Relaxed crystal structures

Cs2Se3 (Cmc21), relaxed in optB86b-vdW:
{"group": "Cmc2_1", "cell": {"a": 7.831, "b": 11.539, "c": 8.068}, "sites": [["Cs", "4a", 0, 0.0773, 0], ["Cs", "4a", 0, 0.408, 0.2204], ["Se", "4a", 0, 0.2858, 0.6743], ["Se", "8b", 0.243, 0.3314, 0.8487]]}

Bi2Se3 (R-3m), relaxed in optB86b-vdW:
{"group": "R-3m", "cell": {"a": 4.163, "c": 28.98}, "sites": [["Bi", "6c", 0, 0, 0.4002], ["Se", "3a", 0, 0, 0], ["Se", "6c", 0, 0, 0.2121]]}

Pt2Se3 (R-3m), relaxed in optB86b-vdW:
{"group": "R-3m", "cell": {"a": 3.774, "c": 49.106}, "sites": [["Pt", "6c", 0, 0, 0.0509], ["Pt", "6c", 0, 0, 0.1506], ["Se", "6c", 0, 0, 0.2559], ["Se", "6c", 0, 0, 0.358], ["Se", "6c", 0, 0, 0.4605]]}

Pt2Se3 (Pmmn), relaxed in optB86b-vdW:
{"group": "Pmmn", "origin": 2, "cell": {"a": 6.478, "b": 5.617, "c": 6.448}, "sites": [["Pt", "4c", 0, 0, 0], ["Se", "2a", 0.25, 0.25, 0.209], ["Se", "4e", 0.25, 0.0069, 0.7121]]}

Ge2Se3 (P21/c), relaxed in optB86b-vdW:
{"group": "P2_1/c", "cell": {"a": 7.729, "b": 10.601, "c": 7.261, "beta": 118.78}, "sites": [["Ge", "4e", 0.7133, 0.802, 0.8873], ["Ge", "4e", 0.7424, 0.0093, 0.2958], ["Se", "4e", 0.5036, 0.8008, 0.505], ["Se", "4e", 0.7469, 0.0227, -0.0454], ["Se", "4e", 0.9971, 0.6777, 0.9396]]}

Ga2Se3 (Cc), relaxed in optB86b-vdW:
{"group": "Cc", "cell": {"a": 6.717, "b": 11.74, "c": 6.703, "beta": 108.85}, "sites": [["Ga", "4a", 0, 0.0856, 0], ["Ga", "4a", 0.0307, 0.2521, 0.5041], ["Se", "4a", 0.1291, 0.4185, 0.3578], ["Se", "4a", 0.1407, 0.2632, 0.8931], ["Se", "4a", 0.1716, 0.0781, 0.3882]]}
